Relaxed structures from a DFT study of Cu substituting for Al at the Σ3 (111)[1-10] symmetric tilt grain boundary in CsCl-type NiAl

They can include metastable forms and reference structures, such as a clean host or a free molecule. Learned potentials proposed many of the starting structures, and made any amorphous part.

A bicrystal and its third vector (Al63CuNi64), relaxed in r2SCAN:
128
Lattice="8.0999 0 0.0001 4.05 7.0148 0.0001 0.0002 0.0001 27.1132" pbc="T T T"
Al 1.014 0.586 -0.001
Al 5.064 0.585 -0.001
Al 3.038 4.093 -0.001
Al 7.089 4.093 -0.001
Ni 5.064 2.924 1.181
Ni 9.114 2.925 1.184
Ni 7.09 6.431 1.184
Ni 11.138 6.431 1.184
Al 3.039 1.755 1.753
Al 7.089 1.755 1.753
Al 5.064 5.263 1.753
Al 9.114 5.262 1.76
Ni 1.014 0.586 2.584
Ni 5.064 0.587 2.582
Ni 3.04 4.093 2.582
Ni 7.088 4.093 2.582
Al 5.066 2.925 3.521
Al 9.116 2.928 3.526
Al 7.093 6.431 3.526
Al 11.138 6.431 3.526
Ni 3.044 1.758 4.28
Ni 7.088 1.758 4.28
Ni 5.066 5.26 4.28
Ni 9.116 5.264 4.299
Al 1.017 0.587 5.103
Al 5.067 0.586 5.118
Al 3.041 4.095 5.118
Al 7.092 4.095 5.118
Ni 5.067 2.926 5.966
Ni 9.117 2.926 5.98
Ni 7.092 6.433 5.979
Ni 11.142 6.433 5.979
Al 3.047 1.759 6.776
Al 7.087 1.759 6.776
Al 5.067 5.258 6.776
Al 9.117 5.264 6.789
Ni 1.016 0.587 7.521
Ni 5.066 0.582 7.599
Ni 3.037 4.096 7.599
Ni 7.096 4.096 7.599
Al 5.067 2.926 8.445
Al 9.118 2.888 8.465
Al 7.06 6.452 8.465
Al 11.175 6.452 8.465
Ni 3.061 1.767 9.27
Ni 7.074 1.767 9.268
Ni 5.068 5.243 9.268
Ni 9.118 5.264 9.266
Cu 1.019 0.588 9.979
Al 5.069 0.584 10.037
Al 3.041 4.098 10.037
Al 7.097 4.098 10.037
Ni 5.071 2.928 10.973
Ni 9.121 2.938 10.979
Ni 7.105 6.43 10.979
Ni 11.136 6.429 10.978
Al 3.035 1.752 11.775
Al 7.108 1.751 11.774
Al 5.071 5.28 11.774
Al 9.121 5.266 11.8
Ni 1.022 0.59 12.348
Ni 5.072 0.596 12.373
Ni 3.052 4.094 12.373
Ni 7.091 4.094 12.373
Al 5.071 2.928 13.549
Al 9.121 2.924 13.551
Al 7.093 6.436 13.55
Al 11.149 6.437 13.55
Ni 1.022 0.59 14.717
Ni 5.072 0.591 14.734
Ni 3.048 4.096 14.734
Ni 7.096 4.097 14.734
Al 3.046 1.758 15.311
Al 7.097 1.758 15.311
Al 5.071 5.267 15.311
Al 9.121 5.266 15.306
Ni 5.071 2.928 16.134
Ni 9.121 2.928 16.132
Ni 7.096 6.435 16.132
Ni 11.146 6.435 16.132
Al 1.02 0.589 17.067
Al 5.069 0.588 17.076
Al 3.044 4.096 17.076
Al 7.095 4.096 17.076
Ni 3.043 1.757 17.841
Ni 7.094 1.757 17.841
Ni 5.069 5.265 17.841
Ni 9.119 5.265 17.84
Al 5.068 2.926 18.665
Al 9.118 2.926 18.663
Al 7.093 6.434 18.663
Al 11.143 6.433 18.663
Ni 1.017 0.587 19.523
Ni 5.067 0.588 19.528
Ni 3.042 4.094 19.528
Ni 7.092 4.094 19.528
Al 3.042 1.757 20.332
Al 7.093 1.757 20.332
Al 5.068 5.265 20.332
Al 9.118 5.264 20.332
Ni 5.068 2.926 21.137
Ni 9.118 2.926 21.136
Ni 7.093 6.433 21.136
Ni 11.143 6.433 21.136
Al 1.017 0.588 21.999
Al 5.067 0.587 22
Al 3.042 4.095 22
Al 7.092 4.095 22
Ni 3.042 1.757 22.823
Ni 7.092 1.757 22.823
Ni 5.067 5.264 22.823
Ni 9.117 5.264 22.824
Al 5.066 2.925 23.589
Al 9.116 2.925 23.589
Al 7.091 6.433 23.589
Al 11.141 6.433 23.589
Ni 1.015 0.586 24.532
Ni 5.065 0.586 24.532
Ni 3.04 4.094 24.532
Ni 7.09 4.094 24.532
Al 3.039 1.755 25.354
Al 7.09 1.755 25.354
Al 5.064 5.263 25.354
Al 9.115 5.262 25.355
Ni 5.064 2.924 25.931
Ni 9.114 2.924 25.932
Ni 7.089 6.432 25.932
Ni 11.14 6.431 25.932

A bicrystal and its third vector (Al31CuNi32), relaxed in r2SCAN:
64
Lattice="4.05 0 0 0 7.0148 0.0034 -0.0003 0.0131 27.0978" pbc="T T T"
Al 1.014 0.583 0.002
Al 3.039 4.093 0.002
Ni 1.013 2.925 1.188
Ni 3.039 6.43 1.192
Al 3.038 1.755 1.747
Al 1.014 5.263 1.757
Ni 1.013 0.588 2.593
Ni 3.039 4.093 2.586
Al 1.014 2.929 3.526
Al 3.039 6.43 3.532
Ni 3.039 1.76 4.271
Ni 1.014 5.262 4.29
Al 1.014 0.587 5.115
Al 3.039 4.096 5.125
Ni 1.014 2.927 5.97
Ni 3.04 6.433 5.986
Al 3.039 1.764 6.772
Al 1.015 5.26 6.782
Ni 1.013 0.584 7.543
Ni 3.04 4.103 7.613
Al 1.015 2.896 8.46
Al 3.039 6.474 8.479
Ni 3.041 1.788 9.265
Ni 1.014 5.252 9.258
Cu 1.015 0.592 9.985
Al 3.04 4.109 10.037
Ni 1.015 2.948 10.968
Ni 3.041 6.438 10.973
Al 3.04 1.759 11.748
Al 1.016 5.293 11.767
Ni 1.015 0.61 12.344
Ni 3.041 4.107 12.366
Al 1.015 2.939 13.537
Al 3.041 6.454 13.538
Ni 1.015 0.609 14.708
Ni 3.041 4.112 14.724
Al 3.04 1.774 15.302
Al 1.016 5.283 15.295
Ni 1.015 2.945 16.123
Ni 3.04 6.45 16.121
Al 1.015 0.606 17.056
Al 3.04 4.115 17.064
Ni 3.04 1.777 17.831
Ni 1.015 5.284 17.826
Al 1.015 2.946 18.653
Al 3.041 6.453 18.652
Ni 1.017 0.608 19.512
Ni 3.041 4.114 19.516
Al 3.041 1.776 20.322
Al 1.016 5.284 20.319
Ni 1.016 2.946 21.125
Ni 3.042 6.451 21.124
Al 1.016 0.607 21.986
Al 3.04 4.115 21.988
Ni 3.04 1.776 22.811
Ni 1.015 5.284 22.812
Al 1.014 2.946 23.578
Al 3.04 6.454 23.578
Ni 1.014 0.609 24.519
Ni 3.038 4.118 24.521
Al 3.039 1.779 25.341
Al 1.013 5.286 25.342
Ni 1.014 2.947 25.92
Ni 3.038 6.455 25.921

A bicrystal and its third vector (Al15CuNi16), relaxed in r2SCAN:
32
Lattice="4.05 0 0.0002 2.025 3.5074 0.0003 0.0014 0.0011 27.1034" pbc="T T T"
Al 1.016 0.588 0.003
Ni 5.065 2.927 1.198
Al 3.04 1.758 1.753
Ni 1.015 0.588 2.6
Al 5.065 2.926 3.541
Ni 3.04 1.756 4.274
Al 1.015 0.587 5.132
Ni 5.065 2.925 5.994
Al 3.04 1.756 6.774
Ni 1.014 0.587 7.582
Al 5.065 2.926 8.504
Ni 3.04 1.757 9.237
Cu 1.015 0.588 10.004
Ni 5.064 2.926 10.98
Al 3.039 1.757 11.71
Ni 1.014 0.589 12.352
Al 5.065 2.928 13.53
Ni 1.016 0.591 14.708
Al 3.041 1.76 15.298
Ni 5.066 2.929 16.12
Al 1.017 0.591 17.054
Ni 3.042 1.761 17.829
Al 5.068 2.93 18.65
Ni 1.019 0.592 19.515
Al 3.044 1.761 20.323
Ni 5.069 2.931 21.124
Al 1.019 0.592 21.993
Ni 3.044 1.761 22.813
Al 5.069 2.93 23.584
Ni 1.018 0.591 24.528
Al 3.044 1.76 25.343
Ni 5.069 2.929 25.931
